Relaxed structures from a DFT study of these cases:
- a Ga vacancy near the interface of amorphous SiO2 on amorphous InGaZnO4
- a Ga vacancy with added H near the interface of amorphous SiO2 on amorphous InGaZnO4

They can include metastable forms and reference structures, such as a clean host or a free molecule. Learned potentials proposed many of the starting structures, and made any amorphous part.

A periodic cell (Ga19In20O150Si35Zn20, charge -1, net moment 2 μB), relaxed in HSE06:
244
Lattice="11 0 0 0 11 0 0 0 26.3236" pbc="T T T"
Si 9.325 10.083 0.07
O 9.848 0.552 0.24
O 7.665 10.043 0.252
O 6.818 2.01 0.486
Zn 8.967 2.152 0.591
O 4.668 3.821 0.604
Zn 0.484 5.91 0.563
O 1.536 7.638 0.555
Ga 6.333 0.267 0.691
O 2.09 2.587 0.721
In 5.426 5.898 0.953
O 9.593 6.084 1.042
O 6.805 7.441 1.053
O 3.05 10.637 1.056
O 9.975 9.052 1.152
Zn 3.003 4.022 1.938
In 8.687 7.583 2.061
Ga 0.686 8.775 2.068
In 2.013 1.107 2.205
O 9.208 3.203 2.175
O 1.115 4.914 2.202
O 5.876 10.973 2.418
Zn 4.173 9.668 2.553
O 4.318 5.544 2.695
O 0.714 10.578 2.784
Ga 10.782 3.772 2.872
O 2.313 8.554 3.03
O 6.075 3.041 3.218
O 10.647 7.629 3.245
O 3.238 2.621 3.286
O 0.64 2.267 3.515
Zn 7.92 2.688 3.486
O 3.354 0.034 3.684
Zn 3.543 7.155 3.691
O 8.074 8.741 3.673
Ga 5.582 4.684 3.834
O 7.06 5.806 3.828
Zn 7.302 10.476 3.767
In 4.995 1.387 3.9
O 4.987 8.45 3.911
Zn 0.677 6.157 4
O 8.557 0.97 4.198
Ga 1.884 9.984 4.326
O 10.262 4.75 4.418
In 10.63 0.804 4.641
Zn 6.633 7.598 4.606
Ga 2.456 2.34 4.988
O 2.347 6.334 4.973
In 9.723 8.502 5.099
O 6.167 0.158 5.243
O 0.162 9.885 5.229
In 8.384 5.209 5.423
O 4.861 4.878 5.518
O 1.677 0.792 5.566
O 4.206 2.136 5.72
O 7.346 3.426 5.673
Zn 4.857 9.539 5.694
O 2.753 9.154 5.783
O 1.791 3.783 5.911
O 8.314 7.211 5.935
Zn 10.893 3.797 6.137
In 7.862 1.266 6.307
O 10.032 2.052 6.255
Ga 3.123 5.03 6.251
O 0.116 7.233 6.258
Ga 1.904 7.663 6.489
O 5.96 8.092 6.536
O 8.587 9.947 6.556
Ga 5.757 3.816 6.85
O 9.673 4.994 7.118
Ga 4.565 1.28 7.314
Ga 7.594 8.541 7.349
In 2.123 10.603 7.338
O 3.106 6.52 7.398
O 4.387 10.456 7.425
O 6.174 2.118 7.611
O 3.869 4.001 7.745
Zn 5.077 6.824 7.724
Ga 10.232 6.653 7.811
O 6.356 5.282 7.894
Zn 10.625 1.769 8.119
O 1.651 8.633 8.203
Zn 9.645 10.184 8.223
O 8.659 1.11 8.34
O 2.953 1.403 8.258
O 0.398 0.032 8.384
O 9.084 7.936 8.446
Ga 2.562 3.134 8.663
O 0.711 3.284 8.777
O 0.519 6.103 9.012
O 6.984 9.299 9.011
O 9.075 5.028 9.173
O 4.52 7.837 9.342
In 4.963 9.874 9.402
Ga 7.347 1.41 9.539
Ga 7.246 5.013 9.472
In 2.362 7.057 9.45
Ga 10.806 4.553 9.835
O 5.657 0.793 9.905
Zn 0.975 9.53 9.894
O 6.959 3.269 10.128
O 2.984 10.196 10.206
O 9.987 9.851 10.258
O 3.219 2.905 10.477
O 3.564 5.734 10.509
In 8.306 8.5 10.476
Zn 5.124 2.582 10.598
O 6.676 6.309 10.703
Ga 4.933 6.877 10.903
In 2.555 0.963 10.992
O 8.38 1.085 11.188
O 1.495 8.049 11.217
O 0.614 1.279 11.339
O 9.86 3.555 11.261
Ga 10.113 0.322 11.382
O 0.812 4.947 11.405
O 9.214 7.055 11.622
Zn 2.822 4.431 11.664
In 7.946 2.96 12.125
O 7.19 9.239 12.095
O 4.5 8.123 12.194
O 5.804 2.278 12.391
In 0.102 6.844 12.38
Zn 7.729 6.408 12.628
Zn 0.1 3.828 12.846
O 3.451 1.135 12.921
Zn 7.769 10.949 12.938
O 9.779 10.504 13.04
O 7.326 4.613 13.08
In 2.559 8.466 13.107
O 4.209 4.9 13.199
Ga 5.758 8.929 13.297
Si 5.014 1.286 13.444
O 2.097 6.431 13.482
O 5.808 10.863 13.491
O 2 3.805 13.661
O 10.233 5.409 13.718
O 0.431 8.429 13.724
O 8.22 1.798 13.933
O 1.305 10.729 13.906
O 10.787 2.343 14.011
Si 2.867 5.158 14.087
O 6.699 7.474 14.137
Si 10.916 9.922 14.069
In 1.831 1.693 14.296
In 5.767 3.965 14.272
O 3.986 9.071 14.567
O 4.977 2.152 14.792
Si 9.425 2.314 14.897
Si 9.71 5.284 15.238
O 9.08 3.802 15.439
Si 6.987 6.656 15.547
O 10.208 9.911 15.537
O 3.26 5.371 15.622
O 8.605 6.413 15.574
O 6.184 5.298 15.689
Si 4.018 9.632 16.099
O 9.717 1.395 16.186
O 0.007 5.427 16.199
O 2.046 2.027 16.252
O 5.352 10.521 16.254
O 2.733 10.518 16.501
O 7.861 10.654 16.56
Si 9.456 10.858 16.599
O 6.543 7.532 16.842
Si 6.473 0.111 17.235
O 4.39 3.631 17.205
Si 3.557 4.997 17.161
O 4.118 8.444 17.177
Si 2.478 0.92 17.305
O 6.296 1.717 17.413
Si 0.535 5.356 17.706
O 2.079 4.869 17.826
Si 5.244 7.477 17.81
O 4.469 6.071 17.956
O 3.821 1.285 18.144
Si 4.974 2.408 18.058
O 10.004 10.596 18.092
O 0.453 6.863 18.313
O 1.346 0.717 18.431
O 10.569 4.382 18.56
O 6.384 10.502 18.725
Si 10.899 0.52 19.074
O 10.097 1.903 19.297
O 5.782 8.007 19.26
O 5.359 2.953 19.535
O 2.517 8.003 19.575
Si 1.094 7.246 19.732
Si 10.33 3.403 19.813
Si 5.839 9.526 19.865
O 4.301 9.84 20.273
O 1.345 5.886 20.544
O 0.1 10.834 20.512
O 3.089 3.825 20.563
O 0.129 8.223 20.578
O 9.058 3.905 20.691
O 0.62 3.402 20.782
Si 4.677 3.716 20.769
Si 3.283 8.725 20.809
O 5.2 5.243 20.895
Si 1.748 4.468 21.165
O 6.698 9.758 21.2
Si 0.571 9.571 21.373
O 4.012 7.571 21.687
O 2.161 9.503 21.667
O 4.961 2.912 22.133
Si 4.992 6.344 22.056
Si 8.791 3.903 22.284
O 6.459 6.903 22.341
O 7.538 2.959 22.627
O 1.902 4.77 22.745
Si 6.824 10.307 22.729
O 8.886 7.989 22.762
O 10.893 9.655 22.815
O 8.509 5.387 22.877
O 6.113 0.746 22.956
O 10.143 3.443 23.027
O 8.418 10.573 22.958
Si 6.12 2.346 23.096
Si 7.834 6.838 23.145
O 4.364 5.577 23.359
Si 9.426 9.392 23.384
O 6.297 9.206 23.75
Si 2.901 5.157 23.946
O 5.776 2.822 24.606
Si 10.578 3.537 24.583
O 0.748 2.446 24.796
O 2.417 6.482 24.769
O 7.599 6.87 24.753
O 2.954 3.812 24.858
O 9.559 9.32 24.98
O 2.99 1.025 25.115
O 10.916 5.035 25.145
O 2.859 9.242 25.162
Si 2.235 2.457 25.439
O 9.171 3.278 25.377
In 6.338 8.506 25.635
In 8.714 5.35 25.714
Si 2.767 7.72 25.787
Si 3.463 10.62 25.826
O 5.103 10.472 25.884
Si 5.981 3.273 26.149
O 6.867 4.635 26.306
O 4.312 7.432 26.3

A periodic cell (Ga19In20O150Si35Zn20, charge -2, net moment 1 μB), relaxed in HSE06:
244
Lattice="11 0 0 0 11 0 0 0 26.3236" pbc="T T T"
Si 9.313 10.073 0.079
O 9.825 0.547 0.243
O 7.653 10.03 0.247
O 6.804 1.998 0.477
Zn 8.957 2.151 0.628
O 4.653 3.819 0.591
Zn 0.484 5.899 0.579
O 1.533 7.63 0.553
Ga 6.32 0.257 0.685
O 2.086 2.562 0.706
In 5.418 5.889 0.966
O 9.592 6.084 1.049
O 6.809 7.423 1.042
O 3.04 10.627 1.044
O 9.964 9.04 1.157
Zn 2.979 4.019 1.938
In 8.679 7.569 2.084
Ga 0.674 8.766 2.086
In 2.001 1.097 2.204
O 9.189 3.211 2.198
O 1.115 4.889 2.177
O 5.863 10.962 2.407
Zn 4.161 9.657 2.555
O 4.307 5.539 2.696
O 0.706 10.568 2.777
Ga 10.778 3.779 2.88
O 2.305 8.551 3.033
O 6.062 3.043 3.192
O 3.222 2.611 3.268
O 10.633 7.624 3.259
O 0.626 2.258 3.504
Zn 7.911 2.721 3.549
O 3.347 0.028 3.672
Zn 3.527 7.148 3.7
O 8.063 8.75 3.667
Ga 5.583 4.682 3.834
O 7.056 5.815 3.812
Zn 7.298 10.486 3.764
In 4.986 1.389 3.887
O 4.975 8.44 3.906
Zn 0.63 6.181 4.116
O 8.55 0.974 4.204
Ga 1.874 9.991 4.335
O 10.26 4.75 4.419
Zn 6.621 7.603 4.612
In 10.621 0.817 4.666
Ga 2.44 2.344 4.977
O 2.344 6.338 4.987
In 9.702 8.517 5.119
O 6.151 0.156 5.224
O 0.148 9.888 5.222
In 8.385 5.224 5.425
O 1.673 0.785 5.547
O 4.854 4.883 5.511
O 7.347 3.435 5.619
O 4.189 2.143 5.693
Zn 4.844 9.549 5.692
O 2.74 9.155 5.788
O 1.774 3.795 5.881
O 8.284 7.228 5.921
Zn 10.885 3.801 6.196
In 7.857 1.252 6.317
O 10.022 2.054 6.274
Ga 3.115 5.025 6.258
O 0.107 7.223 6.26
Ga 1.895 7.671 6.524
O 5.945 8.107 6.538
O 8.567 9.965 6.543
Ga 5.754 3.831 6.841
O 9.643 4.995 7.105
Ga 4.547 1.31 7.301
O 3.104 6.515 7.407
Ga 7.577 8.561 7.354
O 4.382 10.481 7.409
In 2.122 10.61 7.352
O 6.172 2.13 7.558
O 3.856 3.987 7.733
Zn 5.067 6.835 7.733
Ga 10.218 6.624 7.841
O 6.356 5.294 7.875
O 2.931 1.424 8.22
Zn 10.61 1.782 8.167
O 1.663 8.629 8.219
Zn 9.646 10.169 8.225
O 8.648 1.108 8.345
O 0.382 0.033 8.357
O 9.096 7.97 8.417
Ga 2.542 3.14 8.681
O 0.695 3.311 8.776
O 0.517 6.089 9.02
O 6.99 9.326 9.01
O 9.081 5.137 9.179
O 4.523 7.885 9.326
In 4.955 9.91 9.39
Ga 7.253 5.03 9.46
In 2.359 7.017 9.475
Ga 7.347 1.407 9.558
O 5.636 0.828 9.866
Zn 0.994 9.536 9.91
Ga 10.807 4.541 9.953
O 6.936 3.284 10.088
O 2.976 10.248 10.192
O 10.003 9.845 10.255
O 3.687 5.73 10.439
O 3.213 2.912 10.48
In 8.314 8.493 10.472
Zn 5.12 2.614 10.598
O 6.736 6.382 10.655
Ga 4.987 6.926 10.871
In 2.546 0.985 11.05
O 8.338 1.039 11.183
O 9.794 3.603 11.237
O 1.554 8.056 11.215
O 0.59 1.286 11.284
Ga 10.092 0.33 11.365
O 0.961 5.017 11.401
Zn 2.852 4.5 11.629
O 9.271 7.091 11.627
In 8.014 3.001 12.059
O 7.204 9.248 12.089
O 4.529 8.128 12.197
O 5.805 2.281 12.382
In 0.168 6.815 12.37
Zn 7.821 6.403 12.634
Zn 0.046 3.825 12.758
Zn 7.757 10.985 12.914
O 3.447 1.156 12.956
O 7.299 4.637 13.019
O 9.781 10.528 13.033
In 2.589 8.457 13.113
O 4.173 4.885 13.186
Ga 5.794 8.929 13.293
Si 5.021 1.299 13.447
O 5.803 10.865 13.491
O 2.11 6.455 13.551
O 10.222 5.432 13.711
O 0.461 8.467 13.681
O 1.963 3.813 13.772
O 8.206 1.83 13.902
O 1.302 10.783 13.928
O 10.778 2.345 14.003
Si 10.929 9.949 14.047
Si 2.852 5.145 14.111
O 6.734 7.488 14.15
In 5.775 3.972 14.218
In 1.809 1.749 14.338
O 3.997 9.062 14.581
O 5.007 2.162 14.799
Si 9.415 2.321 14.87
Si 9.722 5.28 15.227
O 9.079 3.806 15.435
Si 7.005 6.646 15.545
O 10.212 9.908 15.518
O 3.309 5.378 15.635
O 8.622 6.406 15.599
O 6.196 5.29 15.662
Si 4.029 9.615 16.109
O 9.685 1.396 16.167
O 0.024 5.412 16.192
O 2.026 1.999 16.315
O 5.357 10.514 16.267
O 2.744 10.489 16.534
O 7.867 10.627 16.569
Si 9.461 10.855 16.575
O 6.564 7.506 16.858
Si 6.485 0.097 17.24
O 4.397 3.615 17.226
Si 3.58 4.989 17.166
O 4.141 8.426 17.189
Si 2.49 0.886 17.341
O 6.314 1.703 17.429
Si 0.55 5.345 17.694
O 2.096 4.87 17.828
Si 5.266 7.457 17.819
O 4.492 6.051 17.98
Si 4.987 2.391 18.066
O 10.025 10.593 18.066
O 3.842 1.262 18.165
O 0.455 6.852 18.308
O 1.385 0.657 18.495
O 10.588 4.374 18.56
O 6.396 10.487 18.733
Si 10.908 0.494 19.073
O 10.123 1.889 19.28
O 5.797 7.991 19.274
O 5.373 2.94 19.546
O 2.515 7.998 19.568
Si 1.097 7.233 19.724
Si 10.344 3.387 19.802
Si 5.847 9.512 19.87
O 4.309 9.825 20.277
O 1.355 5.875 20.536
O 0.049 10.806 20.521
O 3.093 3.813 20.563
O 0.129 8.199 20.581
O 9.062 3.873 20.677
O 0.623 3.391 20.787
Si 4.681 3.705 20.771
Si 3.279 8.717 20.803
O 5.203 5.231 20.902
Si 1.752 4.459 21.162
O 6.702 9.752 21.207
Si 0.56 9.552 21.373
O 3.996 7.557 21.686
O 2.154 9.505 21.651
O 4.955 2.899 22.136
Si 4.985 6.337 22.058
Si 8.787 3.893 22.267
O 6.446 6.909 22.347
O 7.532 2.954 22.618
O 1.901 4.767 22.74
Si 6.832 10.302 22.734
O 8.5 5.387 22.822
O 8.879 7.985 22.762
O 10.897 9.628 22.824
O 6.118 0.74 22.962
O 10.127 3.438 23.031
O 8.427 10.569 22.959
Si 6.118 2.341 23.098
Si 7.83 6.828 23.137
O 4.361 5.567 23.36
Si 9.426 9.382 23.391
O 6.308 9.2 23.756
Si 2.898 5.143 23.947
O 5.774 2.824 24.603
Si 10.563 3.528 24.588
O 7.601 6.843 24.744
O 0.737 2.436 24.784
O 2.948 3.79 24.843
O 2.414 6.466 24.772
O 9.555 9.313 24.986
O 2.978 1.005 25.093
O 10.902 5.026 25.145
O 2.855 9.225 25.151
Si 2.225 2.438 25.428
O 9.165 3.263 25.391
In 6.335 8.491 25.638
In 8.709 5.338 25.736
Si 2.762 7.708 25.788
Si 3.455 10.606 25.817
O 5.094 10.461 25.87
Si 5.971 3.267 26.152
O 6.861 4.625 26.316
O 4.309 7.421 26.295

A periodic cell (Ga19In20O150Si35Zn20, charge -2, net moment 1 μB), relaxed in HSE06:
244
Lattice="11 0 0 0 11 0 0 0 26.3236" pbc="T T T"
Si 9.338 10.117 0.05
O 7.675 10.061 0.228
O 9.833 0.591 0.26
O 6.809 2.04 0.467
Zn 8.97 2.195 0.649
O 4.664 3.856 0.601
Zn 0.501 5.924 0.571
O 1.558 7.656 0.553
Ga 6.345 0.293 0.689
O 2.106 2.586 0.719
In 5.441 5.915 0.975
O 9.609 6.111 1.058
O 6.832 7.452 1.059
O 9.994 9.07 1.115
O 3.058 10.658 1.061
Zn 3.007 4.055 1.947
In 8.711 7.62 2.078
Ga 0.708 8.811 2.066
In 2.024 1.141 2.222
O 9.223 3.249 2.221
O 1.153 4.919 2.155
O 5.886 0.016 2.418
Zn 4.187 9.712 2.578
O 4.366 5.582 2.73
O 0.728 10.606 2.776
Ga 10.813 3.84 2.889
O 2.33 8.592 3.04
O 6.092 3.095 3.237
O 10.652 7.694 3.249
O 3.249 2.669 3.303
O 0.661 2.317 3.531
Zn 7.945 2.779 3.574
O 3.358 0.082 3.69
Zn 3.558 7.191 3.698
O 8.075 8.798 3.675
Zn 7.314 10.544 3.771
In 5 1.446 3.928
Ga 5.635 4.739 3.885
O 7.111 5.868 3.897
O 5.003 8.491 3.939
O 8.571 1.024 4.231
Zn 0.631 6.269 4.167
Ga 1.885 10.036 4.334
O 10.295 4.814 4.42
In 10.642 0.903 4.702
Zn 6.652 7.654 4.652
Ga 2.454 2.405 5.009
O 2.383 6.374 4.989
In 9.713 8.613 5.094
O 6.171 0.199 5.241
O 0.166 9.969 5.237
In 8.444 5.275 5.509
O 1.684 0.853 5.592
O 4.911 4.941 5.571
O 4.188 2.173 5.747
O 7.376 3.488 5.662
Zn 4.864 9.591 5.71
O 2.756 9.216 5.789
O 1.811 3.844 5.96
O 8.36 7.308 5.991
Zn 10.908 3.923 6.226
O 0.147 7.301 6.182
In 7.863 1.314 6.336
O 10.027 2.155 6.287
Ga 3.157 5.091 6.278
Ga 1.932 7.729 6.515
O 5.991 8.159 6.588
O 8.608 10.04 6.575
Ga 5.824 3.889 6.9
O 9.669 5.06 7.188
Ga 4.563 1.349 7.364
O 3.141 6.593 7.411
Ga 7.635 8.63 7.385
O 4.372 10.519 7.416
In 2.116 10.663 7.374
O 6.187 2.17 7.58
Ga 10.231 6.741 7.739
O 3.905 4.072 7.778
Zn 5.135 6.836 7.762
O 6.463 5.321 7.967
Zn 10.568 1.878 8.158
O 1.598 8.707 8.199
O 2.95 1.475 8.318
Zn 9.684 10.3 8.262
O 0.417 0.172 8.422
O 8.627 1.161 8.37
O 9.161 8.071 8.477
Ga 2.567 3.228 8.674
O 0.712 3.358 8.802
O 0.545 6.192 8.91
O 7.021 9.41 9.044
O 4.54 7.842 9.35
In 4.963 9.868 9.366
In 2.34 7.162 9.462
Ga 7.288 1.347 9.593
Ga 7.311 5.043 9.601
O 5.504 0.858 9.811
Ga 10.826 4.696 9.783
O 9.081 5.212 9.965
Zn 0.948 9.644 10.015
O 6.974 3.254 10.107
O 2.973 10.166 10.111
O 10.039 10.117 10.356
O 3.249 2.994 10.477
In 8.412 8.736 10.513
Zn 5.162 2.721 10.604
O 3.46 5.809 10.553
O 6.578 6.284 10.789
In 2.798 0.992 10.854
Ga 4.875 6.88 10.946
O 8.118 0.871 11.21
O 1.448 8.101 11.266
O 9.985 2.663 11.39
O 0.742 4.946 11.35
Ga 10.14 0.736 11.485
O 9.199 6.973 11.452
Zn 2.706 4.466 11.676
O 1.006 0.941 11.81
In 8.026 2.894 12.091
O 4.536 8.244 12.141
O 7.319 9.065 12.224
O 5.765 2.255 12.372
In 0.17 6.701 12.406
Zn 7.63 6.413 12.579
Zn 0.09 3.66 12.779
O 3.535 0.887 12.883
O 7.349 4.567 13.001
In 2.635 8.575 13.035
Zn 7.803 10.909 12.966
O 9.806 10.711 13.092
O 4.264 5.128 13.223
Si 5.058 1.22 13.447
Ga 5.793 8.881 13.366
O 2.041 3.974 13.527
O 5.891 10.809 13.507
O 2.062 6.628 13.583
O 10.384 8.138 13.591
O 10.202 5.243 13.65
In 1.635 1.155 13.915
O 1.251 9.998 13.874
O 8.215 1.791 13.955
Si 10.635 9.634 14.002
O 10.839 2.244 14.115
Si 2.872 5.284 14.062
In 5.747 3.943 14.166
O 6.671 7.375 14.167
O 4.084 8.991 14.58
O 5.041 2.114 14.768
Si 9.434 2.242 14.925
Si 9.723 5.193 15.187
O 9.113 3.727 15.484
O 8.622 6.316 15.547
O 10.143 9.844 15.55
O 3.223 5.446 15.627
Si 7.008 6.533 15.552
O 6.205 5.176 15.68
O 2.156 1.699 15.782
O 0.027 5.383 16.147
Si 4.037 9.514 16.119
O 9.648 1.325 16.236
O 5.301 10.492 16.285
O 2.685 10.278 16.542
O 7.808 10.578 16.597
Si 9.403 10.785 16.615
O 6.609 7.39 16.882
Si 2.437 0.81 17.058
O 4.31 3.589 17.12
Si 3.538 4.989 17.131
O 4.192 8.328 17.186
Si 6.429 0.078 17.253
O 6.242 1.681 17.422
Si 0.514 5.312 17.663
O 2.066 4.861 17.824
Si 5.306 7.368 17.834
O 3.714 1.242 17.978
Si 4.872 2.361 17.973
O 4.5 5.977 17.992
O 1.211 0.858 18.108
O 9.96 10.534 18.117
O 0.378 6.813 18.285
O 10.572 4.318 18.53
O 6.332 10.475 18.748
Si 10.914 0.526 18.968
O 10.074 1.859 19.334
O 5.822 7.944 19.28
O 5.199 2.887 19.479
O 2.453 7.922 19.544
Si 0.998 7.225 19.7
Si 10.328 3.369 19.806
Si 5.804 9.472 19.866
O 4.249 9.742 20.238
O 0.36 10.855 20.363
O 0.053 8.264 20.498
O 3.07 3.963 20.585
O 1.184 5.899 20.586
Si 4.645 3.698 20.739
O 9.06 3.892 20.686
O 0.619 3.381 20.783
Si 3.247 8.613 20.775
O 5.313 5.167 20.895
Si 1.688 4.504 21.184
O 6.628 9.744 21.217
Si 0.586 9.577 21.294
O 4.002 7.453 21.615
O 2.142 9.354 21.688
Si 5.021 6.278 22.032
O 4.913 2.866 22.095
Si 8.77 3.909 22.273
O 6.449 6.907 22.368
O 7.494 2.988 22.611
O 10.835 9.762 22.69
Si 6.776 10.311 22.734
O 1.851 4.794 22.767
O 8.513 5.408 22.844
O 8.883 8.02 22.755
O 8.368 10.598 22.936
O 6.076 0.753 22.971
O 10.105 3.435 23.043
Si 6.08 2.357 23.081
Si 7.844 6.855 23.143
O 4.359 5.522 23.324
Si 9.414 9.445 23.34
O 6.27 9.209 23.764
Si 2.895 5.153 23.94
O 5.743 2.851 24.589
Si 10.562 3.551 24.593
O 0.735 2.459 24.802
O 2.946 3.808 24.849
O 2.453 6.49 24.77
O 7.632 6.894 24.753
O 9.603 9.407 24.934
O 2.98 1.026 25.105
O 10.906 5.055 25.138
O 2.878 9.252 25.164
Si 2.226 2.458 25.439
O 9.169 3.298 25.41
In 6.345 8.517 25.648
In 8.723 5.374 25.739
Si 2.789 7.731 25.79
Si 3.47 10.635 25.834
O 5.11 10.495 25.888
Si 5.969 3.3 26.134
O 6.859 4.661 26.281
O 4.335 7.447 26.306

A periodic cell (Ga19In20O150Si35Zn20, charge -3), relaxed in HSE06:
244
Lattice="11 0 0 0 11 0 0 0 26.3236" pbc="T T T"
O 6.885 4.607 0.018
Si 9.323 10.035 0.07
O 9.849 0.509 0.18
O 7.662 10.017 0.237
O 6.811 1.978 0.465
Zn 0.518 5.891 0.521
O 1.556 7.625 0.547
Zn 8.994 2.111 0.58
O 4.664 3.817 0.574
Ga 6.323 0.237 0.682
O 2.129 2.46 0.654
In 5.458 5.878 1.021
O 9.63 6.086 1.03
O 6.849 7.405 1.045
O 3.046 10.578 1.016
O 9.975 9.021 1.158
Zn 3.011 3.977 1.876
O 1.183 4.779 1.97
O 9.242 3.187 2.124
In 8.712 7.54 2.118
Ga 0.678 8.744 2.111
In 2.024 1.062 2.191
O 5.862 10.947 2.399
Zn 4.162 9.627 2.562
O 4.332 5.518 2.722
Ga 10.846 3.791 2.785
O 0.71 10.558 2.771
O 2.31 8.543 3.045
O 3.248 2.59 3.231
O 6.083 3.04 3.178
O 10.627 7.625 3.281
Zn 7.94 2.71 3.447
O 0.656 2.26 3.476
O 3.357 0.01 3.662
Zn 3.511 7.121 3.716
O 8.064 8.755 3.663
O 7.076 5.813 3.773
Zn 7.306 10.486 3.763
In 4.996 1.386 3.886
Ga 5.609 4.665 3.87
O 4.971 8.419 3.918
O 8.553 0.987 4.157
O 10.282 4.748 4.285
Zn 0.52 6.264 4.389
Ga 1.878 9.99 4.352
In 10.624 0.821 4.626
Zn 6.621 7.602 4.623
Ga 2.438 2.347 4.939
O 2.343 6.332 5.012
O 6.165 0.168 5.216
In 9.674 8.545 5.171
O 0.14 9.898 5.211
In 8.426 5.22 5.365
O 1.68 0.784 5.527
O 4.881 4.908 5.543
O 7.32 3.458 5.615
O 4.175 2.144 5.671
Zn 4.834 9.558 5.708
O 2.732 9.159 5.808
O 1.793 3.788 5.868
O 8.238 7.234 5.902
Zn 10.9 3.799 6.117
O 10.019 2.044 6.229
In 7.855 1.306 6.293
Ga 3.122 5.038 6.274
O 0.089 7.225 6.258
O 8.558 9.985 6.537
Ga 1.868 7.686 6.576
O 5.927 8.132 6.563
Ga 5.811 3.892 6.887
O 9.675 4.955 6.946
Ga 4.526 1.372 7.305
O 3.112 6.537 7.422
Ga 7.57 8.577 7.358
O 4.379 10.534 7.403
In 2.122 10.638 7.36
O 6.162 2.167 7.568
O 3.847 3.999 7.743
Zn 5.069 6.853 7.769
Ga 10.083 6.468 7.926
O 6.372 5.331 7.957
Zn 10.59 1.821 8.135
O 2.917 1.458 8.244
O 1.663 8.667 8.237
Zn 9.65 10.182 8.217
O 0.374 0.071 8.35
O 8.638 1.144 8.326
O 9.099 7.997 8.392
Ga 2.507 3.183 8.685
O 0.668 3.304 8.825
O 0.565 6.053 8.952
O 6.995 9.362 9.01
O 4.52 7.917 9.346
O 9.123 5.397 9.409
In 4.967 9.942 9.377
Ga 7.354 5.105 9.521
In 2.328 7.031 9.482
Ga 7.349 1.44 9.554
O 5.631 0.872 9.876
Zn 0.987 9.564 9.924
Ga 10.732 4.569 9.973
O 6.974 3.325 10.099
O 2.988 10.26 10.169
O 10.001 9.879 10.25
O 3.226 2.959 10.479
O 3.659 5.771 10.467
In 8.314 8.511 10.466
Zn 5.144 2.686 10.592
O 6.713 6.434 10.726
Ga 4.961 6.965 10.893
In 2.595 1.017 10.991
O 8.333 1.035 11.182
O 1.529 8.086 11.231
O 9.854 3.456 11.25
Ga 10.102 0.359 11.37
O 0.658 1.22 11.4
O 0.907 5.062 11.406
Zn 2.8 4.529 11.623
O 9.243 7.243 11.771
In 8.036 3.011 12.061
O 7.157 9.285 12.065
O 4.494 8.162 12.222
O 5.808 2.308 12.387
In 0.143 6.834 12.389
Zn 7.767 6.44 12.623
Zn 0.051 3.814 12.762
O 3.456 1.155 12.936
Zn 7.754 10.99 12.897
O 7.332 4.649 13.034
O 9.784 10.543 13.043
In 2.56 8.483 13.129
O 4.185 4.917 13.182
Ga 5.776 8.962 13.289
Si 5.021 1.319 13.446
O 5.803 10.889 13.521
O 2.105 6.464 13.558
O 1.982 3.816 13.728
O 10.22 5.41 13.714
O 0.445 8.459 13.722
O 8.209 1.837 13.912
O 1.308 10.755 13.982
O 10.785 2.359 14.055
Si 2.858 5.154 14.097
Si 10.916 9.947 14.062
In 5.781 3.986 14.195
O 6.706 7.524 14.168
In 1.81 1.737 14.29
O 3.969 9.077 14.603
O 4.996 2.187 14.796
Si 9.407 2.326 14.891
Si 9.704 5.279 15.223
O 9.063 3.808 15.463
Si 6.991 6.66 15.541
O 10.185 9.908 15.53
O 3.293 5.365 15.633
O 8.608 6.411 15.591
O 6.176 5.306 15.654
Si 4.008 9.614 16.128
O 9.653 1.397 16.196
O 0.008 5.421 16.19
O 2.053 1.995 16.273
O 5.331 10.521 16.289
O 2.72 10.47 16.581
O 7.85 10.612 16.595
Si 9.441 10.853 16.588
O 6.566 7.502 16.876
O 4.396 3.617 17.237
Si 3.574 4.986 17.161
O 4.138 8.423 17.204
Si 6.467 0.092 17.253
Si 2.479 0.898 17.328
O 6.306 1.699 17.438
Si 0.543 5.339 17.684
O 2.09 4.87 17.827
Si 5.262 7.452 17.825
O 4.483 6.048 17.983
Si 4.978 2.387 18.068
O 10.017 10.584 18.077
O 3.826 1.267 18.169
O 0.442 6.84 18.314
O 1.36 0.714 18.479
O 10.587 4.354 18.544
O 6.375 10.487 18.751
Si 10.898 0.497 19.073
O 10.092 1.877 19.302
O 5.789 7.982 19.286
O 5.369 2.921 19.553
O 2.506 7.987 19.572
Si 1.087 7.222 19.726
Si 10.336 3.381 19.794
Si 5.837 9.502 19.882
O 4.299 9.81 20.298
O 1.347 5.867 20.543
O 0.072 10.8 20.514
O 3.088 3.803 20.565
O 0.119 8.192 20.578
O 9.053 3.885 20.655
O 0.618 3.385 20.775
Si 4.676 3.686 20.776
Si 3.272 8.695 20.813
O 5.206 5.21 20.901
Si 1.746 4.449 21.163
O 6.696 9.742 21.216
Si 0.556 9.541 21.373
O 3.987 7.529 21.687
O 2.147 9.477 21.664
O 4.944 2.875 22.14
Si 4.983 6.314 22.057
Si 8.777 3.878 22.245
O 6.441 6.894 22.341
O 7.523 2.93 22.579
O 1.899 4.754 22.74
O 8.873 7.96 22.747
Si 6.827 10.283 22.747
O 8.488 5.366 22.807
O 10.884 9.617 22.818
O 6.117 0.723 22.976
O 10.12 3.407 22.993
O 8.423 10.547 22.97
Si 6.118 2.326 23.096
Si 7.824 6.805 23.134
O 4.364 5.535 23.353
Si 9.418 9.351 23.391
O 6.31 9.172 23.76
Si 2.91 5.097 23.951
Si 10.562 3.511 24.55
O 5.802 2.833 24.596
O 0.737 2.418 24.745
O 7.599 6.814 24.738
O 2.969 3.719 24.803
O 2.441 6.404 24.805
O 2.972 0.934 25.026
O 9.548 9.251 24.982
O 10.888 5.018 25.083
O 2.894 9.171 25.12
Si 2.23 2.369 25.383
O 9.164 3.242 25.352
In 6.346 8.465 25.649
In 8.726 5.32 25.745
Si 2.793 7.672 25.798
Si 3.466 10.562 25.792
O 5.108 10.443 25.853
Si 5.988 3.259 26.154
O 4.341 7.393 26.307
